Relaxed crystal structures

TaSi4N7 (P63mc), relaxed in r2SCAN:
{"group": "P6_3mc", "cell": {"a": 5.774, "c": 9.409}, "sites": [["Ta", "2b", "1/3", "2/3", 0.625], ["Si", "2a", 0, 0, 0.1975], ["Si", "6c", 0.1739, 0.8261, 0.9358], ["N", "2a", 0, 0, 0.0036], ["N", "6c", 0.1624, 0.8376, 0.7539], ["N", "6c", 0.496, 0.504, 0.9967]]}

BaZr2Si8N14 (P3m1), relaxed in r2SCAN:
{"group": "P3m1", "cell": {"a": 5.913, "c": 9.641}, "sites": [["Ba", "1b", "1/3", "2/3", 0.2504], ["Zr", "1b", "1/3", "2/3", 0.6325], ["Zr", "1c", "2/3", "1/3", 0.1119], ["Si", "1a", 0, 0, 0.1978], ["Si", "1a", 0, 0, 0.6982], ["Si", "3d", 0.173, 0.827, 0.9305], ["Si", "3d", 0.8255, 0.1745, 0.4364], ["N", "1a", 0, 0, 0.0051], ["N", "1a", 0, 0, 0.5058], ["N", "3d", 0.1574, 0.8426, 0.7558], ["N", "3d", 0.8423, 0.1577, 0.2563], ["N", "3d", 0.4891, 0.5109, 0.9936], ["N", "3d", 0.5053, 0.4947, 0.4868]]}

Ba3Y2Zr2Si16N28 (P3m1), relaxed in r2SCAN:
{"group": "P3m1", "cell": {"a": 5.983, "c": 19.527}, "sites": [["Ba", "1b", "1/3", "2/3", 0.1353], ["Ba", "1b", "1/3", "2/3", 0.6285], ["Ba", "1c", "2/3", "1/3", 0.8818], ["Y", "1c", "2/3", "1/3", 0.0712], ["Y", "1b", "1/3", "2/3", 0.8169], ["Zr", "1b", "1/3", "2/3", 0.3233], ["Zr", "1c", "2/3", "1/3", 0.5588], ["Si", "1a", 0, 0, 0.111], ["Si", "1a", 0, 0, 0.3575], ["Si", "1a", 0, 0, 0.6022], ["Si", "1a", 0, 0, 0.8557], ["Si", "3d", 0.826, 0.174, 0.2287], ["Si", "3d", 0.1734, 0.8266, 0.4712], ["Si", "3d", 0.8255, 0.1745, 0.7191], ["Si", "3d", 0.1735, 0.8265, 0.9736], ["N", "1a", 0, 0, 0.0125], ["N", "1a", 0, 0, 0.2641], ["N", "1a", 0, 0, 0.5081], ["N", "1a", 0, 0, 0.7568], ["N", "3d", 0.489, 0.511, -0.0007], ["N", "3d", 0.5061, 0.4939, 0.2535], ["N", "3d", 0.4881, 0.5119, 0.503], ["N", "3d", 0.5114, 0.4886, 0.7455], ["N", "3d", 0.8462, 0.1538, 0.141], ["N", "3d", 0.157, 0.843, 0.3855], ["N", "3d", 0.8436, 0.1564, 0.631], ["N", "3d", 0.1531, 0.8469, 0.8861]]}

Mg4Al15Si13N35 (P3m1), relaxed in r2SCAN:
{"group": "P3m1", "cell": {"a": 9.239, "c": 9.791}, "sites": [["Mg", "1b", "1/3", "2/3", 0.3108], ["Mg", "1c", "2/3", "1/3", 0.313], ["Mg", "1b", "1/3", "2/3", 0.7852], ["Mg", "1c", "2/3", "1/3", 0.7944], ["Al", "6e", 0.3253, 0, 0.3018], ["Al", "3d", 0.1135, 0.8865, 0.5577], ["Al", "3d", 0.7811, 0.2189, 0.561], ["Al", "3d", 0.4489, 0.5511, 0.5617], ["Si", "1a", 0, 0, 0.3126], ["Si", "3d", 0.7779, 0.2221, 0.0597], ["Si", "3d", 0.4496, 0.5504, 0.0582], ["Si", "6e", 0.3302, -0.0006, 0.8158], ["N", "6e", 0.3604, 0.0171, -0.0074], ["N", "1b", "1/3", "2/3", 0.0076], ["N", "1c", "2/3", "1/3", 0.0144], ["N", "3d", 0.1035, 0.8965, 0.2716], ["N", "3d", 0.7838, 0.2162, 0.2337], ["N", "3d", 0.4519, 0.5481, 0.2332], ["N", "1a", 0, 0, 0.5104], ["N", "6e", 0.3373, 0.0023, 0.4958], ["N", "1b", "1/3", "2/3", 0.5305], ["N", "1c", "2/3", "1/3", 0.5315], ["N", "3d", 0.1365, 0.8635, 0.7527], ["N", "3d", 0.7971, 0.2029, 0.7551], ["N", "3d", 0.4644, 0.5356, 0.7559]]}

Si3N4 (R3), relaxed in r2SCAN:
{"group": "R3", "cell": {"a": 10.537, "c": 7.197}, "sites": [["Si", "9b", 0.3122, 0.0786, 0.2552], ["Si", "9b", 0.6907, 0.9236, 0.25], ["Si", "9b", 0.383, 0.8464, 0.2476], ["N", "9b", 0.32, 0.0767, 0.0178], ["N", "9b", 0.6801, 0.9146, 0.0064], ["N", "9b", 0.6206, 0.1587, 0.9747], ["N", "9b", 0.3921, 0.8688, 0.0043]]}

BaSi7N10 (P1), relaxed in r2SCAN:
{"group": "P1", "cell": {"a": 5.034, "b": 6.64, "c": 6.721, "alpha": 106.33, "beta": 81.1, "gamma": 74.97}, "sites": [["Ba", "1a", -0.0509, 0.0005, 0.0047], ["Si", "1a", 0.3998, 0.7004, 0.2562], ["Si", "1a", 0.932, 0.5339, 0.3723], ["Si", "1a", 0.4681, 0.3575, 0.4724], ["Si", "1a", 0.0234, 0.1681, 0.5456], ["Si", "1a", 0.5536, 0.9809, 0.6288], ["Si", "1a", 0.6559, 0.6109, 0.8187], ["Si", "1a", 0.216, 0.4103, 0.909], ["N", "1a", 0.546, 0.7827, 0.0684], ["N", "1a", 0.1228, 0.6013, 0.1778], ["N", "1a", 0.6316, 0.4729, 0.3066], ["N", "1a", 0.1708, 0.3049, 0.3939], ["N", "1a", 0.7254, 0.1152, 0.4696], ["N", "1a", 0.2827, 0.922, 0.5056], ["N", "1a", 0.7837, 0.7333, 0.6283], ["N", "1a", 0.3757, 0.5295, 0.7393], ["N", "1a", 0.9264, 0.3705, 0.8017], ["N", "1a", 0.4181, 0.1553, 0.8779]]}

BaLa2Si28N40 (P1), relaxed in r2SCAN:
{"group": "P1", "cell": {"a": 6.846, "b": 6.714, "c": 19.217, "alpha": 90.08, "beta": 105.83, "gamma": 90.09}, "sites": [["Ba", "1a", 0.0021, 0.087, 0.0008], ["La", "1a", 0.0401, 0.9671, 0.2758], ["La", "1a", -0.0362, 0.9463, 0.7262], ["Si", "1a", 0.1085, 0.3758, 0.1826], ["Si", "1a", 0.1119, 0.3799, 0.6812], ["Si", "1a", 0.107, 0.6335, 0.4316], ["Si", "1a", 0.1122, 0.6209, 0.9318], ["Si", "1a", 0.2956, 0.3766, 0.3417], ["Si", "1a", 0.2951, 0.3621, 0.839], ["Si", "1a", 0.2925, 0.6423, 0.5886], ["Si", "1a", 0.292, 0.6331, 0.0896], ["Si", "1a", 0.4172, 0.0248, 0.1729], ["Si", "1a", 0.4189, 0.0271, 0.6709], ["Si", "1a", 0.419, 0.9793, 0.422], ["Si", "1a", 0.4229, 0.971, 0.9215], ["Si", "1a", 0.4738, 0.3752, 0.4934], ["Si", "1a", 0.4756, 0.3682, 0.9919], ["Si", "1a", 0.4774, 0.6296, 0.7421], ["Si", "1a", 0.4758, 0.6296, 0.2423], ["Si", "1a", 0.6028, 0.0291, 0.3282], ["Si", "1a", 0.6073, 0.0239, 0.8265], ["Si", "1a", 0.6061, 0.9786, 0.5768], ["Si", "1a", 0.6024, 0.9709, 0.0784], ["Si", "1a", 0.6623, 0.3808, 0.1439], ["Si", "1a", 0.6658, 0.3903, 0.6435], ["Si", "1a", 0.6621, 0.6272, 0.3958], ["Si", "1a", 0.6643, 0.6165, 0.894], ["Si", "1a", 0.8471, 0.4032, 0.2991], ["Si", "1a", 0.853, 0.3944, 0.7986], ["Si", "1a", 0.8563, 0.6156, 0.5512], ["Si", "1a", 0.8501, 0.604, 0.0493], ["N", "1a", 0.0718, 0.3826, 0.2715], ["N", "1a", 0.0732, 0.3831, 0.7694], ["N", "1a", 0.0732, 0.6274, 0.5194], ["N", "1a", 0.0721, 0.6094, 0.0199], ["N", "1a", 0.2097, 0.1504, 0.1773], ["N", "1a", 0.217, 0.153, 0.6801], ["N", "1a", 0.2055, 0.8428, 0.4044], ["N", "1a", 0.219, 0.8379, 0.9216], ["N", "1a", 0.2585, 0.4274, 0.4247], ["N", "1a", 0.2564, 0.4113, 0.9236], ["N", "1a", 0.2564, 0.5888, 0.6741], ["N", "1a", 0.2567, 0.58, 0.1743], ["N", "1a", 0.3875, 0.1392, 0.3468], ["N", "1a", 0.3991, 0.1317, 0.8482], ["N", "1a", 0.3985, 0.8704, 0.5986], ["N", "1a", 0.388, 0.8675, 0.0985], ["N", "1a", 0.4603, 0.4609, 0.0739], ["N", "1a", 0.4598, 0.4645, 0.5756], ["N", "1a", 0.4661, 0.5385, 0.3243], ["N", "1a", 0.4625, 0.5366, 0.8238], ["N", "1a", 0.5112, 0.1195, 0.4995], ["N", "1a", 0.5143, 0.1147, 1], ["N", "1a", 0.5224, 0.882, 0.7484], ["N", "1a", 0.5071, 0.8834, 0.2508], ["N", "1a", 0.6342, 0.1306, 0.1536], ["N", "1a", 0.641, 0.1371, 0.6538], ["N", "1a", 0.633, 0.8757, 0.4021], ["N", "1a", 0.6426, 0.8682, 0.9025], ["N", "1a", 0.6675, 0.521, 0.4769], ["N", "1a", 0.6742, 0.4974, 0.9738], ["N", "1a", 0.6779, 0.5036, 0.7245], ["N", "1a", 0.6748, 0.5048, 0.223], ["N", "1a", 0.7978, 0.166, 0.3182], ["N", "1a", 0.8074, 0.1571, 0.8191], ["N", "1a", 0.8094, 0.8299, 0.5925], ["N", "1a", 0.7979, 0.8305, 0.0751], ["N", "1a", 0.8812, 0.4187, 0.1169], ["N", "1a", 0.885, 0.4276, 0.618], ["N", "1a", 0.8776, 0.5825, 0.3671], ["N", "1a", 0.8824, 0.5701, 0.8681]]}

BaLa2Si28N40 (P1), relaxed in r2SCAN:
{"group": "P1", "cell": {"a": 9.577, "b": 9.6, "c": 10.144, "alpha": 106.97, "beta": 72.74, "gamma": 90.9}, "sites": [["Ba", "1a", 0.0451, 0.0491, 0.0083], ["La", "1a", 0.729, 0.2369, 0.5466], ["La", "1a", 0.2419, 0.7314, 0.5213], ["Si", "1a", 0.0601, 0.3143, 0.364], ["Si", "1a", 0.5643, 0.8167, 0.3625], ["Si", "1a", 0.4389, 0.1924, 0.8626], ["Si", "1a", 0.9368, 0.69, 0.861], ["Si", "1a", 0.9932, 0.3777, 0.6816], ["Si", "1a", 0.493, 0.8796, 0.6813], ["Si", "1a", 0.375, 0.2617, 0.1785], ["Si", "1a", 0.8781, 0.7619, 0.1778], ["Si", "1a", 0.0523, 0.9742, 0.3456], ["Si", "1a", 0.5494, 0.4769, 0.3437], ["Si", "1a", 0.7772, 0.1986, 0.8458], ["Si", "1a", 0.2745, 0.7014, 0.8442], ["Si", "1a", 0.9295, 0.4419, 0.9859], ["Si", "1a", 0.4303, 0.9406, 0.9855], ["Si", "1a", 0.3105, 0.3193, 0.4829], ["Si", "1a", 0.8124, 0.817, 0.4834], ["Si", "1a", 0.485, 0.5401, 0.656], ["Si", "1a", 0.9894, 0.0374, 0.6551], ["Si", "1a", 0.2142, 0.7604, 0.1578], ["Si", "1a", 0.7099, 0.2633, 0.1586], ["Si", "1a", 0.8803, 0.5027, 0.2867], ["Si", "1a", 0.3813, 0.0039, 0.2876], ["Si", "1a", 0.2471, 0.3754, 0.7898], ["Si", "1a", 0.7476, 0.874, 0.7894], ["Si", "1a", 0.8234, 0.5734, 0.5977], ["Si", "1a", 0.3271, 0.0767, 0.5979], ["Si", "1a", 0.1821, 0.4282, 0.0996], ["Si", "1a", 0.6823, 0.9277, 0.0979], ["N", "1a", 0.9524, 0.4225, 0.5422], ["N", "1a", 0.4565, 0.9267, 0.5409], ["N", "1a", 0.3247, 0.2883, 0.0378], ["N", "1a", 0.8323, 0.7959, 0.0371], ["N", "1a", 0.005, 0.1459, 0.3579], ["N", "1a", 0.5027, 0.6521, 0.3658], ["N", "1a", 0.6196, 0.2184, 0.8114], ["N", "1a", 0.1137, 0.7338, 0.8188], ["N", "1a", 0.9184, 0.5057, 0.8471], ["N", "1a", 0.4129, 0.0067, 0.8484], ["N", "1a", 0.2437, 0.3377, 0.3481], ["N", "1a", 0.7481, 0.8369, 0.3477], ["N", "1a", 0.9163, 0.2182, 0.6943], ["N", "1a", 0.4152, 0.7216, 0.6944], ["N", "1a", 0.5305, 0.3339, 0.201], ["N", "1a", 0.0341, 0.8392, 0.1971], ["N", "1a", 0.385, 0.0755, 0.1494], ["N", "1a", 0.8887, 0.5765, 0.1486], ["N", "1a", 0.6778, 0.8623, 0.6477], ["N", "1a", 0.1769, 0.3592, 0.6471], ["N", "1a", 0.3086, 0.8071, 1.0006], ["N", "1a", 0.8166, 0.3007, 0], ["N", "1a", 0.9492, 0.9335, 0.5014], ["N", "1a", 0.4427, 0.44, 0.5011], ["N", "1a", 0.7303, 0.4031, 0.3078], ["N", "1a", 0.2339, 0.8998, 0.3102], ["N", "1a", 0.3468, 0.5226, 0.8045], ["N", "1a", 0.8554, 0.0183, 0.8067], ["N", "1a", 0.6142, 0.8949, 0.9493], ["N", "1a", 0.1136, 0.3876, 0.9491], ["N", "1a", 0.8661, 0.636, 0.4467], ["N", "1a", 0.3652, 0.1385, 0.4469], ["N", "1a", 0.6608, 0.4988, 0.6372], ["N", "1a", 0.1639, 1.0029, 0.6455], ["N", "1a", 0.2262, 0.5949, 0.1694], ["N", "1a", 0.744, 0.0927, 0.1522], ["N", "1a", 0.0334, 0.3811, 0.2315], ["N", "1a", 0.5385, 0.8913, 0.2356], ["N", "1a", 0.3645, 0.2188, 0.7331], ["N", "1a", 0.8595, 0.7148, 0.7336]]}

Ba3Y2Hf2Si16N28 (P3m1), relaxed in r2SCAN:
{"group": "P3m1", "cell": {"a": 5.973, "c": 19.497}, "sites": [["Ba", "1b", "1/3", "2/3", 0.1358], ["Ba", "1b", "1/3", "2/3", 0.628], ["Ba", "1c", "2/3", "1/3", 0.8817], ["Y", "1c", "2/3", "1/3", 0.0715], ["Y", "1b", "1/3", "2/3", 0.8166], ["Hf", "1b", "1/3", "2/3", 0.3235], ["Hf", "1c", "2/3", "1/3", 0.5588], ["Si", "1a", 0, 0, 0.1115], ["Si", "1a", 0, 0, 0.3577], ["Si", "1a", 0, 0, 0.6016], ["Si", "1a", 0, 0, 0.8555], ["Si", "3d", 0.826, 0.174, 0.2295], ["Si", "3d", 0.1736, 0.8264, 0.4712], ["Si", "3d", 0.8255, 0.1745, 0.7185], ["Si", "3d", 0.1734, 0.8266, 0.9736], ["N", "1a", 0, 0, 0.0127], ["N", "1a", 0, 0, 0.2644], ["N", "1a", 0, 0, 0.5076], ["N", "1a", 0, 0, 0.7561], ["N", "3d", 0.4891, 0.5109, 0.9994], ["N", "3d", 0.5054, 0.4946, 0.2545], ["N", "3d", 0.4888, 0.5112, 0.5033], ["N", "3d", 0.5112, 0.4888, 0.7451], ["N", "3d", 0.846, 0.154, 0.1416], ["N", "3d", 0.1578, 0.8422, 0.3853], ["N", "3d", 0.843, 0.157, 0.6302], ["N", "3d", 0.1532, 0.8468, 0.886]]}

Ba3Y2Zr2Si16N28 (Pm), relaxed in r2SCAN:
{"group": "Pm", "cell": {"a": 10.362, "b": 5.986, "c": 9.761, "beta": 90.08}, "sites": [["Ba", "1b", 0.1685, 0.5, 0.747], ["Ba", "1a", 0.3331, 0, 0.248], ["Ba", "1b", 0.8342, 0.5, 0.2484], ["Zr", "1b", 0.8251, 0.5, 0.6283], ["Zr", "1a", 0.6676, 0, 0.1129], ["Y", "1a", 0.3436, 0, 0.6243], ["Y", "1b", 0.1662, 0.5, 0.12], ["Si", "1a", -0.0049, 0, 0.1986], ["Si", "1b", 0.505, 0.5, 0.1966], ["Si", "1a", -0.006, 0, 0.6975], ["Si", "1b", 0.5059, 0.5, 0.6995], ["Si", "1a", 0.1747, 0, 0.929], ["Si", "1b", 0.6732, 0.5, 0.9325], ["Si", "2c", 0.9096, 0.2591, 0.9296], ["Si", "2c", 0.4171, 0.2382, 0.9309], ["Si", "1a", 0.8257, 0, 0.435], ["Si", "1b", 0.3264, 0.5, 0.431], ["Si", "2c", 0.0845, 0.2613, 0.434], ["Si", "2c", 0.5904, 0.2391, 0.4314], ["N", "1a", -0.003, 0, 0.0056], ["N", "1b", 0.503, 0.5, 0.0069], ["N", "1a", -0.0026, 0, 0.5072], ["N", "1b", 0.5034, 0.5, 0.5057], ["N", "1a", 0.1492, 0, 0.7566], ["N", "1b", 0.6614, 0.5, 0.758], ["N", "2c", 0.9205, 0.2388, 0.7545], ["N", "2c", 0.4247, 0.2747, 0.7598], ["N", "1a", 0.8385, 0, 0.2564], ["N", "1b", 0.3518, 0.5, 0.2581], ["N", "2c", 0.0713, 0.2305, 0.2602], ["N", "2c", 0.5838, 0.2658, 0.2536], ["N", "1a", 0.4913, 0, 0.9947], ["N", "1b", 0.9849, 0.5, 0.9825], ["N", "2c", 0.754, 0.2659, 0.993], ["N", "2c", 0.2582, 0.2308, 0.9836], ["N", "1a", 0.5132, 0, 0.4755], ["N", "1b", 0.0063, 0.5, 0.4917], ["N", "2c", 0.2432, 0.2679, 0.4835], ["N", "2c", 0.7489, 0.242, 0.4852]]}

Ba3Y2Zr2Si16N28 (Cm), relaxed in r2SCAN:
{"group": "Im", "cell": {"a": 10.358, "b": 5.989, "c": 19.523, "beta": 90.08}, "sites": [["Ba", "2a", 0.1686, 0.5, 0.3735], ["Ba", "2a", 0.3325, 0, 0.6239], ["Ba", "2a", 0.8352, 0.5, 0.6245], ["Zr", "2a", 0.8242, 0.5, 0.3137], ["Zr", "2a", 0.6675, 0, 0.5558], ["Y", "2a", 0.344, 0, 0.3127], ["Y", "2a", 0.1664, 0.5, 0.5602], ["Si", "2a", 0.9985, 0, 0.5986], ["Si", "2a", 0.5021, 0.5, 0.5991], ["Si", "2a", 0.9954, 0, 0.3483], ["Si", "2a", 0.5049, 0.5, 0.3501], ["Si", "2a", 0.1747, 0, 0.4645], ["Si", "2a", 0.6729, 0.5, 0.4663], ["Si", "4b", 0.9098, 0.259, 0.4643], ["Si", "4b", 0.4167, 0.2383, 0.4658], ["Si", "2a", 0.8275, 0, 0.2178], ["Si", "2a", 0.3252, 0.5, 0.2151], ["Si", "4b", 0.0865, 0.2626, 0.2158], ["Si", "4b", 0.5889, 0.2403, 0.2169], ["N", "2a", 0.9976, 0, 0.5021], ["N", "2a", 0.5025, 0.5, 0.5041], ["N", "2a", 1.0001, 0, 0.2526], ["N", "2a", 0.5013, 0.5, 0.2538], ["N", "2a", 0.1499, 0, 0.3783], ["N", "2a", 0.661, 0.5, 0.379], ["N", "4b", 0.921, 0.2386, 0.3767], ["N", "4b", 0.4244, 0.2748, 0.3805], ["N", "2a", 0.8411, 0, 0.6266], ["N", "2a", 0.3494, 0.5, 0.6305], ["N", "4b", 0.0755, 0.2283, 0.6296], ["N", "4b", 0.5802, 0.2637, 0.6274], ["N", "2a", 0.4914, 0, 0.4975], ["N", "2a", 0.9846, 0.5, 0.4909], ["N", "4b", 0.7539, 0.2657, 0.4964], ["N", "4b", 0.258, 0.2306, 0.4919], ["N", "2a", 0.5141, 0, 0.2398], ["N", "2a", 0.0064, 0.5, 0.2437], ["N", "4b", 0.2439, 0.2677, 0.242], ["N", "4b", 0.7489, 0.2419, 0.2424]]}

Ba3Y2Zr2Si16N28 (Cmm2), relaxed in r2SCAN:
{"group": "Cmm2", "cell": {"a": 11.981, "b": 11.967, "c": 8.449}, "sites": [["Ba", "2a", 0, 0, 0.4972], ["Ba", "4c", 0.25, 0.25, 0.0026], ["Zr", "4d", 0.2555, 0, 0.7445], ["Y", "4e", 0, 0.2564, 0.2563], ["Si", "4d", 0.1322, 0, 0.1307], ["Si", "4e", 0, 0.1308, 0.867], ["Si", "4d", 0.3666, 0, 0.1313], ["Si", "4e", 0, 0.3694, 0.8655], ["Si", "8f", 0.3812, 0.2496, 0.6329], ["Si", "8f", 0.2499, 0.3834, 0.3683], ["N", "2a", 0, 0, -0.0015], ["N", "2b", 0, 0.5, -0.0021], ["N", "4c", 0.25, 0.25, 0.501], ["N", "4d", 0.2491, 0, 0.0071], ["N", "4d", 0.2458, 0, 0.4898], ["N", "8f", 0.3789, 0.1325, 0.7534], ["N", "8f", 0.1204, 0.1299, 0.7507], ["N", "4e", 0, 0.2452, 0.5242], ["N", "4e", 0, 0.2501, 0.9788], ["N", "8f", 0.1385, 0.383, 0.2442], ["N", "8f", 0.1331, 0.1158, 0.25]]}
